Relaxed point defects in MgInCrSe4 (Imma)

Each is one defect in a periodic cell, named by the atoms that it adds and removes. Nearby atoms may have rearranged, and its site needn't be the most stable one. Unless it was free, the lattice is the bulk crystal's, which may come from another functional.

One In vacancy (Cr12In11Mg12Se48, net moment 0.5 μB), relaxed in r2SCAN:
83
Lattice="7.7169 7.8189 0 15.4338 7.8189 -11.1254 -15.4338 0 -11.1254" pbc="T T T"
Cr 1.932 9.567 -19.486
Se 3.818 11.414 -19.484
Se -0.029 8.008 -19.351
Cr 5.779 9.754 -19.429
Se 3.918 7.966 -19.333
Mg 7.722 13.649 -18.01
Se 1.973 9.766 -16.907
Se 5.73 9.801 -16.865
In 3.811 11.729 -16.676
In 3.879 7.833 -16.609
Se -2.005 5.832 -16.467
Se -5.744 5.874 -16.469
Se 13.472 13.686 -16.457
Se 9.725 13.685 -16.441
Mg 0.001 9.847 -15.264
Mg 7.74 9.774 -15.281
Se -3.807 7.668 -14.036
Se -3.898 4.222 -13.874
Cr -1.929 5.888 -13.91
Cr 1.94 5.875 -13.892
Cr -5.795 6.061 -13.89
Se 0.015 7.63 -13.88
Se 3.864 7.623 -13.896
Se 7.743 7.578 -13.864
Se 15.429 11.925 -13.902
Se 7.723 11.966 -13.875
Se 11.585 11.957 -13.929
Cr 13.51 13.688 -13.909
Se -7.65 4.228 -13.768
Mg -11.646 1.917 -12.49
Mg 3.835 9.844 -12.484
Mg 11.637 9.784 -12.476
Se -1.845 5.891 -11.353
Se 1.872 5.889 -11.333
Se 5.785 5.93 -11.348
Se -5.834 6.566 -11.282
Se 17.258 13.486 -11.346
In 15.155 11.699 -11.187
In -0.008 3.909 -11.132
In -8.013 3.965 -11.071
In 7.771 7.782 -11.119
In 0.036 7.866 -11.136
Se -13.612 1.157 -10.953
Se -9.665 1.9 -10.871
Se 13.641 9.598 -10.944
Se 5.859 9.754 -10.926
Se 9.6 9.758 -10.926
Se 1.805 9.973 -10.91
Mg -3.835 5.904 -9.776
Mg 19.336 13.582 -9.825
Mg 3.829 5.85 -9.703
Se 15.513 11.394 -8.497
Cr -5.792 1.987 -8.351
Se -7.736 3.696 -8.352
Se 0.017 3.679 -8.387
Se 0.021 8.048 -8.381
Se 7.721 8.017 -8.383
Se 11.586 7.993 -8.376
Cr 13.564 9.687 -8.432
Cr 5.786 9.773 -8.373
Cr 9.672 9.756 -8.369
Se -3.859 3.716 -8.339
Se 3.844 8.058 -8.332
Se 11.623 11.467 -8.343
Mg 7.728 5.79 -6.995
Mg 0.02 5.861 -6.954
Se -5.725 1.958 -5.786
Se -1.998 1.96 -5.818
Se 9.733 9.774 -5.818
Se 13.493 9.779 -5.822
In -3.849 3.918 -5.567
In 3.899 3.892 -5.569
In 3.867 7.808 -5.558
In 11.604 7.815 -5.648
Se 2.007 5.841 -5.346
Se 5.754 5.846 -5.346
Mg 0.005 1.939 -4.245
Se 7.688 7.631 -2.86
Se 3.885 4.109 -2.783
Cr 1.944 5.823 -2.777
Se 3.851 7.591 -2.797
Cr 5.827 5.92 -2.738
Se 5.934 6.08 -0.178
